Relaxed structures: I-42m Zr3GeO8(001) on P2/c ScTaO4(010)

1 cell of Zr3GeO8(001) on 1 of ScTaO4(010), with [100] along [100]; the film is strained by +2.2% and −4.4% in the plane and +1.3% along its normal. The learned potential PET-MAD placed the film on the substrate, for up to three pairs of terminations. DFT then relaxed up to 6 Å on each side of the interface, with the rest of the substrate held and the rest of the film rigid, and the same atoms of each slab alone.

The interface (4 Ge, 64 O, 8 Sc, 8 Ta and 12 Zr atoms), relaxed in r2SCAN+rVV10:
96
Lattice="4.8034 0 0 0.1299 5.1068 0 0 0 56" pbc="T T F"
O 3.561 0.28 6.531
O 1.292 2.287 6.531
Sc 4.893 3.837 7.141
Ta 2.425 1.281 7.618
O 3.543 2.829 8.151
O 1.44 4.843 8.155
O 3.469 0.292 9.304
O 1.389 2.269 9.302
Ta 2.499 3.831 9.763
Sc 0.033 1.276 10.522
O 3.742 3.024 10.919
O 1.253 4.637 10.92
O 3.681 0.482 12.196
O 1.187 2.072 12.196
Sc 0.097 3.83 12.552
Ta 2.434 1.277 13.377
O 3.522 2.881 13.785
O 1.476 4.779 13.785
O 3.458 0.328 14.982
O 1.411 2.226 14.982
Ta 2.499 3.83 15.391
Sc 0.032 1.277 16.215
O 3.746 3.035 16.571
O 1.252 4.625 16.571
O 3.681 0.482 17.872
O 1.187 2.072 17.872
Sc 0.097 3.83 18.227
Ta 2.434 1.277 19.052
O 3.522 2.881 19.46
O 1.476 4.779 19.46
O 3.458 0.328 20.658
O 1.411 2.226 20.658
Ta 2.499 3.83 21.066
Sc 0.032 1.277 21.891
O 3.746 3.035 22.246
O 1.252 4.625 22.246
O 3.679 0.474 23.526
O 1.19 2.079 23.526
Sc 0.099 3.83 23.905
Ta 2.435 1.277 24.698
O 3.544 2.859 25.142
O 1.454 4.803 25.143
O 3.462 0.293 26.281
O 1.408 2.262 26.281
Ta 2.501 3.83 26.753
Sc 0.035 1.275 27.479
O 3.686 2.981 27.961
O 1.316 4.677 27.962
O 3.773 0.364 29.056
O 1.099 2.187 29.057
Zr 0.1 3.829 29.736
Zr 2.436 1.275 30.218
O 3.502 2.894 30.888
O 1.501 4.761 30.888
O 3.686 0.265 31.779
O 1.188 2.284 31.78
Zr 2.502 3.827 32.642
Ge 0.035 1.274 32.657
O 1.065 0.197 33.586
O 3.811 2.352 33.587
O 1.514 2.846 34.348
O 3.492 4.809 34.346
Zr 2.435 1.271 35.24
Zr 0.098 3.825 35.391
O 0.972 0.281 36.255
O 3.896 2.261 36.255
O 1.426 2.744 37.006
O 3.571 4.904 37.006
Ge 2.499 3.823 37.917
Zr 0.032 1.269 37.952
O 3.551 2.792 38.882
O 1.443 4.85 38.882
O 3.841 0.296 39.629
O 1.023 2.237 39.629
Zr 0.098 3.824 40.535
Zr 2.435 1.271 40.686
O 3.438 2.835 41.55
O 1.56 4.814 41.55
O 3.762 0.19 42.301
O 1.104 2.35 42.301
Ge 0.032 1.269 43.212
Zr 2.499 3.822 43.247
O 1.084 0.238 44.177
O 3.78 2.297 44.177
O 1.494 2.875 44.964
O 3.501 4.769 44.965
Zr 2.437 1.272 45.786
Zr 0.1 3.828 46.066
O 0.987 0.323 46.814
O 3.878 2.231 46.815
O 1.352 2.816 47.794
O 3.64 4.848 47.791
Zr 4.833 1.276 48.498
Ge 2.497 3.831 48.742
O 3.562 2.606 49.468
O 1.435 5.06 49.466

The strained slab of I-42m Zr3GeO8(001) alone (4 Ge, 32 O and 12 Zr atoms), relaxed in r2SCAN+rVV10:
48
Lattice="4.8034 0 0 0.1299 5.1068 0 0 0 33.6" pbc="T T F"
O 3.689 0.102 6.592
O 1.175 2.443 6.593
Zr 4.898 3.826 7.537
Zr 2.432 1.272 7.614
O 3.451 2.808 8.468
O 1.544 4.841 8.468
O 3.745 0.189 9.301
O 1.121 2.351 9.302
Ge 4.835 1.269 10.18
Zr 2.498 3.823 10.202
O 1.083 0.223 11.13
O 3.783 2.315 11.13
O 1.506 2.85 11.896
O 3.491 4.794 11.896
Zr 2.434 1.269 12.789
Zr 0.098 3.823 12.94
O 0.971 0.279 13.805
O 3.896 2.259 13.805
O 1.425 2.742 14.555
O 3.571 4.902 14.555
Zr 0.032 1.267 15.502
Ge 2.498 3.821 15.467
O 3.55 2.789 16.432
O 1.442 4.848 16.431
O 3.84 0.294 17.178
O 1.022 2.235 17.179
Zr 0.098 3.822 18.084
Zr 2.434 1.269 18.235
O 3.438 2.833 19.1
O 1.559 4.812 19.1
O 3.762 0.188 19.85
O 1.104 2.348 19.85
Ge 0.032 1.267 20.762
Zr 2.499 3.82 20.797
O 1.084 0.236 21.727
O 3.779 2.295 21.727
O 1.494 2.873 22.514
O 3.501 4.767 22.515
Zr 2.436 1.269 23.335
Zr 0.099 3.826 23.616
O 0.986 0.321 24.363
O 3.878 2.229 24.364
O 1.351 2.814 25.344
O 3.639 4.846 25.341
Zr 4.833 1.274 26.047
Ge 2.497 3.829 26.292
O 3.561 2.604 27.018
O 1.434 5.058 27.016

The interface (4 Ge, 64 O, 8 Sc, 8 Ta and 12 Zr atoms), relaxed in r2SCAN+rVV10:
96
Lattice="4.8034 0 0 0.1299 5.1068 0 0 0 56" pbc="T T F"
O 3.561 0.28 6.503
O 1.292 2.287 6.502
Sc 4.893 3.837 7.112
Ta 2.425 1.281 7.59
O 3.543 2.829 8.122
O 1.44 4.843 8.127
O 3.469 0.292 9.276
O 1.389 2.269 9.274
Ta 2.499 3.831 9.734
Sc 0.033 1.276 10.493
O 3.742 3.024 10.89
O 1.253 4.637 10.891
O 3.681 0.482 12.168
O 1.187 2.072 12.168
Sc 0.097 3.83 12.523
Ta 2.434 1.277 13.348
O 3.522 2.881 13.757
O 1.476 4.779 13.757
O 3.458 0.328 14.954
O 1.411 2.226 14.954
Ta 2.499 3.83 15.362
Sc 0.032 1.277 16.187
O 3.746 3.035 16.542
O 1.252 4.625 16.542
O 3.681 0.482 17.843
O 1.187 2.072 17.843
Sc 0.097 3.83 18.199
Ta 2.434 1.277 19.023
O 3.522 2.881 19.432
O 1.476 4.779 19.432
O 3.458 0.328 20.629
O 1.411 2.226 20.629
Ta 2.499 3.83 21.038
Sc 0.032 1.277 21.862
O 3.746 3.035 22.218
O 1.252 4.625 22.218
O 3.67 0.473 23.492
O 1.198 2.083 23.491
Sc 0.098 3.831 23.87
Ta 2.434 1.278 24.676
O 3.551 2.854 25.114
O 1.446 4.811 25.114
O 3.5 0.298 26.243
O 1.367 2.26 26.242
Ta 2.499 3.832 26.686
Sc 0.033 1.278 27.477
O 3.497 2.947 28.009
O 1.5 4.72 28.008
O 3.792 0.315 29.136
O 1.075 2.247 29.136
Zr 2.496 3.836 29.895
Ge 4.834 1.283 30.195
O 1.099 0.138 30.972
O 3.764 2.429 30.969
O 1.476 2.808 31.667
O 3.523 4.869 31.67
Zr 2.439 1.288 32.613
Zr 0.103 3.844 32.711
O 0.971 0.299 33.605
O 3.9 2.287 33.605
O 1.426 2.773 34.353
O 3.578 4.923 34.353
Zr 0.036 1.294 35.294
Ge 2.502 3.848 35.26
O 3.554 2.817 36.224
O 1.446 4.875 36.224
O 3.844 0.321 36.971
O 1.026 2.263 36.972
Zr 0.101 3.849 37.877
Zr 2.438 1.297 38.028
O 3.441 2.86 38.893
O 1.563 4.839 38.893
O 3.765 0.216 39.643
O 1.107 2.376 39.643
Ge 0.035 1.294 40.555
Zr 2.502 3.848 40.59
O 1.087 0.263 41.519
O 3.783 2.322 41.519
O 1.507 2.874 42.266
O 3.493 4.816 42.267
Zr 2.438 1.296 43.172
Zr 0.101 3.85 43.323
O 0.975 0.307 44.188
O 3.899 2.286 44.188
O 1.418 2.763 44.954
O 3.587 4.935 44.954
Ge 2.503 3.848 45.841
Zr 0.036 1.294 45.891
O 3.579 2.821 46.78
O 1.43 4.876 46.783
O 3.815 0.306 47.615
O 1.065 2.28 47.615
Zr 0.103 3.848 48.463
Zr 2.44 1.294 48.631
O 3.612 2.682 49.496
O 1.389 5.02 49.498

The strained slab of I-42m Zr3GeO8(001) alone (4 Ge, 32 O and 12 Zr atoms), relaxed in r2SCAN+rVV10:
48
Lattice="4.8034 0 0 0.1299 5.1068 0 0 0 33.6" pbc="T T F"
O 3.809 0.374 6.604
O 1.247 2.82 6.606
Ge 0.124 1.591 7.274
Zr 2.598 4.127 7.549
O 1.238 0.583 8.238
O 3.881 2.609 8.313
O 3.578 5.041 9.23
O 1.613 3.165 9.262
Zr 2.369 1.443 10.037
Zr 4.846 3.904 10.269
O 0.997 0.361 11.069
O 3.888 2.3 11.08
O 1.403 2.798 11.867
O 3.619 4.909 11.899
Zr 0.036 1.298 12.8
Ge 2.502 3.851 12.765
O 3.554 2.82 13.73
O 1.446 4.879 13.73
O 3.844 0.324 14.477
O 1.026 2.266 14.477
Zr 0.101 3.853 15.383
Zr 2.438 1.3 15.534
O 3.442 2.863 16.398
O 1.563 4.843 16.398
O 3.765 0.219 17.148
O 1.107 2.379 17.149
Ge 0.036 1.298 18.06
Zr 2.502 3.851 18.095
O 1.087 0.267 19.025
O 3.783 2.325 19.025
O 1.507 2.878 19.772
O 3.493 4.819 19.772
Zr 2.438 1.299 20.678
Zr 0.101 3.853 20.829
O 0.975 0.31 21.694
O 3.899 2.289 21.693
O 1.418 2.766 22.459
O 3.587 4.938 22.459
Ge 2.503 3.851 23.347
Zr 0.037 1.297 23.397
O 3.579 2.824 24.285
O 1.43 4.88 24.288
O 3.815 0.31 25.121
O 1.065 2.284 25.12
Zr 0.103 3.851 25.968
Zr 2.44 1.298 26.136
O 3.612 2.686 27.002
O 1.389 5.023 27.003
